Relaxed surfaces of GeO2 (P21/c)

Miller indices refer to the conventional cell with roughly a = 14.7 Å, b = 4.3 Å, c = 5.3 Å, beta = 102.0°. A slab's termination, or an adsorbate's site, needn't be the most stable one. Unless it was free, the lattice is the bulk crystal's, which may come from another functional.

A (111) slab (48 Ge and 96 O atoms), relaxed in r2SCAN:
144
Lattice="6.8546 0 0 0.3421 15.3179 0 0 0 26.3277" pbc="T T F"
O 1.829 5.398 6.699
O 2.878 2.699 6.889
O 0.608 8.206 6.934
O 3.855 0.215 7.076
O 6.384 10.568 7.139
O 5.264 13.038 7.125
Ge 1.086 6.712 7.6
Ge 2.253 4.058 7.716
O 1.351 0.699 8.012
Ge 3.153 1.424 8.118
O 6.42 5.977 8.129
O 4.935 8.424 8.084
Ge 6.596 9.175 8.185
Ge 5.716 11.752 8.248
O 2.823 13.472 8.216
Ge 4.613 14.245 8.216
O 0.559 3.237 8.272
O 3.939 10.959 8.291
O 0.697 12.547 8.439
O 6.425 15.121 8.402
Ge 6.571 1.566 8.474
O 1.828 9.917 8.5
O 4.901 2.3 8.617
O 2.595 7.269 8.601
Ge 2.325 11.694 8.643
Ge 1.227 14.301 8.581
O 3.684 4.766 8.738
Ge 3.462 9.112 8.678
O 3.516 0.238 9.56
O 2.59 2.724 9.616
O 6.258 10.43 9.626
O 5.136 13.037 9.603
O 1.382 5.182 9.722
O 0.297 7.774 9.817
Ge 6.328 6.1 9.885
Ge 4.305 3.435 10.05
Ge 3.011 6.053 9.959
O 0.118 1.723 10.238
Ge 0.862 3.449 10.17
O 5.96 4.259 10.223
O 4.677 6.797 10.319
O 2.474 11.849 10.447
O 1.351 14.441 10.391
O 3.694 9.284 10.48
O 3.498 4.696 11.234
O 2.503 7.21 11.349
O 5.799 14.95 11.292
Ge 3.697 0.429 11.381
O 4.514 2.119 11.37
O 1.279 9.749 11.489
Ge 6.425 10.53 11.477
O 6.97 12.34 11.45
Ge 5.273 13.14 11.459
Ge 0.256 0.392 11.563
Ge 0.809 7.949 11.62
O 6.885 6.214 11.728
Ge 3.024 10.54 11.699
O 4.754 11.35 11.682
Ge 1.843 13.126 11.68
O 3.584 13.95 11.662
Ge 4.251 7.947 11.769
O 5.923 8.739 11.846
O 2.017 1.139 11.866
O 1.075 3.64 11.962
O 1.118 14.406 12.819
O 6.668 1.597 12.889
O 5.43 4.088 12.921
O 3.548 9.236 12.914
O 2.396 11.837 12.866
Ge 0.225 4.916 13.045
O 4.49 6.597 13.035
Ge 3.692 4.904 13.069
O 4.172 0.601 13.292
Ge 1.582 2.282 13.282
Ge 4.969 2.294 13.259
O 3.232 3.11 13.407
O 1.993 5.601 13.439
O 5.456 13.28 13.414
O 1.031 8.11 13.508
O 6.607 10.679 13.462
O 0.732 3.558 14.365
O 6.644 6.058 14.462
O 3.081 13.776 14.482
O 1.776 0.984 14.599
Ge 0.306 9.39 14.648
O 4.249 11.166 14.645
Ge 5.98 11.976 14.629
Ge 4.752 14.569 14.558
O 5.42 8.566 14.666
Ge 1.34 14.567 14.708
Ge 1.551 6.806 14.764
O 0.87 12.766 14.839
Ge 4.965 6.769 14.947
Ge 3.731 9.376 14.869
O 2.034 10.176 14.878
Ge 2.578 11.986 14.851
O 4.147 5.079 14.957
O 3.205 7.565 15.036
O 6.501 15.306 14.979
O 5.163 2.502 15.094
O 5.31 13.232 15.847
O 0.798 8.075 15.937
O 6.53 10.667 15.88
O 3.985 0.401 16.009
O 2.702 2.939 16.104
O 1.689 5.475 16.09
Ge 0.945 3.749 16.157
Ge 4.356 3.763 16.278
Ge 2.334 1.098 16.443
Ge 5.65 1.145 16.369
O 1.852 14.741 16.511
O 0.425 2.016 16.605
O 6.072 4.474 16.712
O 3.867 9.478 16.725
O 2.746 12.086 16.702
O 5.146 6.96 16.768
O 4.978 2.432 17.59
Ge 5.541 13.403 17.649
O 3.76 4.898 17.711
Ge 0.922 8.215 17.746
Ge 6.678 10.822 17.685
O 6.409 15.247 17.726
O 0.321 12.599 17.828
Ge 2.09 5.632 17.854
O 2.578 7.395 17.926
O 1.452 9.969 17.888
O 5.065 11.557 18.037
O 1.248 3.961 18.056
Ge 4.391 8.271 18.112
O 6.181 9.044 18.112
Ge 3.287 10.764 18.079
Ge 2.407 13.341 18.142
O 2.242 1.22 18.199
Ge 5.509 5.774 18.21
O 4.069 14.092 18.244
O 0.456 6.499 18.316
Ge 6.408 3.14 18.611
Ge 0.721 0.486 18.728
O 3.74 9.478 19.202
O 2.62 11.948 19.189
O 4.806 6.983 19.252
O 5.783 4.499 19.439
O 1.541 14.31 19.393
O 6.833 1.8 19.629

A (101) slab (36 Ge and 72 O atoms), relaxed in r2SCAN:
108
Lattice="4.3246 0 0 0 16.6448 0 0 0 27.1729" pbc="T T F"
O 1.497 15.183 6.806
O 1.552 1.373 6.936
O 0.607 9.713 6.884
O 0.91 12.405 6.915
O 1.537 4.232 7.018
O 1.169 6.957 7.015
Ge 1.912 13.681 7.659
Ge 0.159 8.229 7.77
Ge 2.115 16.563 7.849
Ge 2.106 2.782 7.947
Ge 0.09 11.128 7.91
Ge 1.993 5.677 7.996
O 3.237 15.118 8.426
O 3.222 9.638 8.519
O 3.113 12.431 8.473
O 3.198 1.316 8.626
O 3.312 6.943 8.581
O 3.176 4.158 8.723
O 1.136 13.723 9.318
O 0.96 16.495 9.297
O 0.952 2.704 9.381
O 0.985 8.254 9.411
O 1.141 11.031 9.424
O 0.984 5.572 9.524
Ge 4.268 15.035 9.928
Ge 2.188 9.562 10.008
Ge 4.312 1.257 10.107
Ge 4.306 4.111 10.181
Ge 2.167 12.448 10.248
Ge 4.299 6.978 10.354
O 3.173 10.993 10.835
O 3.324 16.441 10.782
O 3.309 13.759 10.898
O 3.415 2.653 10.96
O 3.379 5.518 11.028
O 3.16 8.296 10.999
O 1.227 1.188 11.566
O 1.234 4.047 11.641
O 0.989 15.043 11.574
O 1.167 9.591 11.659
O 1.004 12.371 11.716
O 1.151 6.916 11.805
Ge 2.157 16.351 12.228
Ge 0.004 10.897 12.306
Ge 2.159 2.594 12.393
Ge 2.123 5.457 12.485
Ge 0.005 13.797 12.565
Ge 2.136 8.336 12.655
O 3.135 1.128 13.074
O 3.323 12.324 13.144
O 3.049 4.003 13.237
O 3.158 15.105 13.209
O 3.063 6.855 13.324
O 3.311 9.655 13.291
O 0.901 2.532 13.849
O 0.887 5.384 13.936
O 1.149 16.377 13.882
O 0.996 10.926 13.964
O 1.161 13.707 14.029
O 0.973 8.258 14.099
Ge 4.299 1.051 14.518
Ge 2.167 12.235 14.608
Ge 4.285 3.93 14.688
Ge 4.322 6.792 14.78
Ge 4.319 9.68 14.945
Ge 2.166 15.135 14.867
O 3.313 2.471 15.368
O 3.397 5.339 15.532
O 3.166 13.661 15.457
O 3.329 16.441 15.514
O 3.389 8.199 15.607
O 3.152 10.989 15.599
O 1.216 3.869 16.145
O 0.998 1.091 16.174
O 1.252 6.734 16.213
O 1.146 12.272 16.275
O 1.011 15.038 16.338
O 1.162 9.59 16.391
Ge 2.136 2.409 16.819
Ge 0.005 13.583 16.925
Ge 2.144 5.276 16.992
Ge 2.15 8.129 17.066
Ge 2.106 10.996 17.245
Ge 0.026 16.47 17.165
O 3.147 3.815 17.649
O 3.303 15.001 17.749
O 3.148 1.133 17.762
O 3.114 6.682 17.792
O 3.123 9.537 17.876
O 3.298 12.309 17.855
O 1.013 5.228 18.45
O 1.036 8.071 18.547
O 1.15 2.444 18.592
O 1.074 10.914 18.747
O 0.951 13.601 18.7
O 1.059 16.393 18.654
Ge 4.155 3.71 19.177
Ge 4.268 6.605 19.226
Ge 4.277 9.469 19.324
Ge 2.252 14.904 19.263
Ge 2.322 1.158 19.403
Ge 4.074 12.351 19.514
O 3.331 2.43 20.158
O 3.699 5.155 20.155
O 3.715 8.013 20.237
O 3.072 13.626 20.258
O 2.769 16.319 20.289
O 3.659 10.849 20.367

A (011) slab (48 Ge and 96 O atoms), relaxed in r2SCAN:
144
Lattice="6.8546 0 0 -2.3863 14.5038 0 0 0 27.5123" pbc="T T F"
O 6.472 1.854 6.956
O 3.078 4.79 7.354
O -1.612 13.776 7.456
O -0.399 6.662 7.615
O 4.049 2.4 7.738
O 0.571 4.091 7.919
Ge 5.759 3.124 7.972
Ge 2.29 3.355 7.967
O 3.017 9.56 7.991
O 1.905 1.593 8.207
O -0.406 11.331 8.158
Ge 0.122 0.696 8.254
O 3.97 7.193 8.351
O 2.809 14.456 8.422
Ge 3.586 0.857 8.624
Ge -1.17 7.92 8.595
Ge 2.236 8.114 8.62
O 0.524 8.851 8.591
O 5.246 4.68 8.811
O 0.683 13.616 8.846
Ge -1.134 12.773 8.856
Ge 3.557 5.512 9.007
Ge 0.107 5.566 9.009
O 1.802 6.375 9.022
O 3.914 11.995 9.002
Ge 2.317 12.847 9.26
O 6.224 2.209 9.432
O 5.195 9.462 9.456
Ge 3.508 10.275 9.631
Ge 0.068 10.377 9.612
O 2.756 3.853 9.651
O 1.783 11.137 9.681
O -1.733 14.318 9.875
O -0.699 6.965 10.068
O 2.727 8.623 10.286
O 3.711 1.365 10.351
O 0.344 4.524 10.634
O -0.623 11.837 10.558
O 3.761 6.101 10.85
O 2.495 13.391 10.963
O 1.312 2.054 11.144
Ge -0.437 2.882 11.134
Ge 2.957 2.881 11.215
O 0.327 9.267 11.256
O 4.723 3.651 11.351
O 3.75 10.858 11.461
Ge 0.793 0.342 11.698
O 5.959 1.166 11.752
O 1.297 6.775 11.754
Ge -0.447 7.624 11.767
Ge 2.98 7.571 11.766
Ge 4.225 0.378 11.908
O 0.11 14.074 11.857
O 4.72 8.383 11.969
O 2.517 4.328 12.262
Ge -0.424 12.332 12.344
O -2.102 13.163 12.309
Ge 0.831 5.105 12.439
Ge 4.287 5.106 12.443
Ge 3.048 12.323 12.427
O -0.902 5.919 12.456
O 1.294 11.55 12.452
O 3.481 1.863 12.721
O 0.043 3.458 12.884
O 2.523 9.043 12.862
Ge 0.841 9.828 13.007
Ge 4.271 9.84 13.044
O -0.907 10.647 13.032
O 3.475 6.562 13.295
O 2.386 13.851 13.322
O 0.041 8.193 13.505
O 0.974 0.921 13.61
O 3.561 11.338 13.902
O 4.494 4.066 14.007
O 1.06 5.697 14.218
O -0.237 12.912 14.191
O 5.442 1.612 14.481
Ge 0.264 2.419 14.469
Ge 3.694 2.431 14.505
O 4.492 8.801 14.628
O 2.012 3.216 14.65
O 1.055 10.396 14.791
O 3.241 0.709 15.06
O 5.438 6.34 15.056
Ge 0.248 7.154 15.07
Ge 3.705 7.154 15.074
Ge -0.899 14.44 15.086
O 2.019 7.931 15.25
O 4.251 13.6 15.203
Ge 2.573 14.431 15.168
O -0.185 3.876 15.544
Ge 0.311 11.881 15.605
Ge 4.982 4.635 15.745
Ge 1.555 4.688 15.746
O 2.039 12.689 15.655
O 3.238 5.485 15.758
O -1.424 11.093 15.76
Ge 3.742 11.917 15.815
O 0.785 1.401 16.051
O -0.187 8.608 16.161
O 4.208 2.993 16.256
Ge 1.578 9.379 16.297
Ge 4.972 9.378 16.378
O 3.223 10.205 16.368
O -0.346 13.372 16.55
O 0.774 6.159 16.662
O 4.192 7.736 16.878
O 5.158 0.423 16.954
O 1.809 3.636 17.226
O 0.825 10.894 17.161
O 5.234 5.294 17.444
O 3.882 12.445 17.637
O 2.752 1.122 17.832
Ge 4.467 1.882 17.901
Ge 1.027 1.984 17.882
O 1.78 8.407 17.861
O 6.195 2.797 18.056
O 5.166 10.05 18.08
Ge -0.168 13.916 18.252
O 0.621 0.264 18.51
O 2.734 5.884 18.491
Ge 0.978 6.747 18.505
Ge 4.428 6.693 18.503
O -0.71 7.579 18.701
O 1.466 13.147 18.666
Ge 3.283 13.99 18.657
O 4.011 3.408 18.921
Ge 2.3 4.145 18.892
Ge 5.706 4.339 18.917
Ge 0.949 11.402 18.888
O -0.66 12.307 19.09
O 0.565 5.066 19.162
O 2.63 10.666 19.305
Ge 4.414 11.563 19.258
O 4.941 0.928 19.355
O 1.518 2.699 19.522
Ge 2.245 8.904 19.545
Ge -1.224 9.136 19.54
O 3.965 8.168 19.593
O 0.486 9.859 19.774
O 4.934 5.597 19.897
O 3.761 12.987 20.057
O 1.457 7.469 20.158
O 4.918 10.405 20.556

A (100) slab (12 Ge and 24 O atoms), relaxed in r2SCAN:
36
Lattice="4.3246 0 0 0 5.3182 0 0 0 27.515" pbc="T T F"
O 3.592 2.038 6.782
O 2.895 4.697 6.782
Ge 2.687 0.824 7.714
Ge 3.8 3.483 7.714
O 1.379 1.741 8.44
O 0.784 4.4 8.44
O 3.37 0.698 9.399
O 3.117 3.357 9.399
Ge 2.109 1.971 10.136
Ge 0.053 4.63 10.136
O 1.258 0.464 10.907
O 0.904 3.123 10.907
O 3.04 1.842 11.782
O 3.447 4.501 11.782
Ge 2.174 0.365 12.551
Ge 4.313 3.024 12.551
O 0.877 1.544 13.305
O 1.285 4.203 13.305
O 3.04 0.281 14.21
O 3.447 2.94 14.21
Ge 0.012 1.461 14.964
Ge 2.151 4.12 14.964
O 1.285 2.643 15.733
O 0.877 5.302 15.733
O 3.42 1.361 16.608
O 3.066 4.021 16.608
Ge 2.216 2.514 17.379
Ge 4.271 5.173 17.379
O 1.207 1.128 18.116
O 0.955 3.787 18.116
O 3.541 0.085 19.075
O 2.946 2.744 19.075
Ge 0.525 1.002 19.801
Ge 1.637 3.661 19.801
O 0.732 2.447 20.733
O 1.43 5.106 20.733
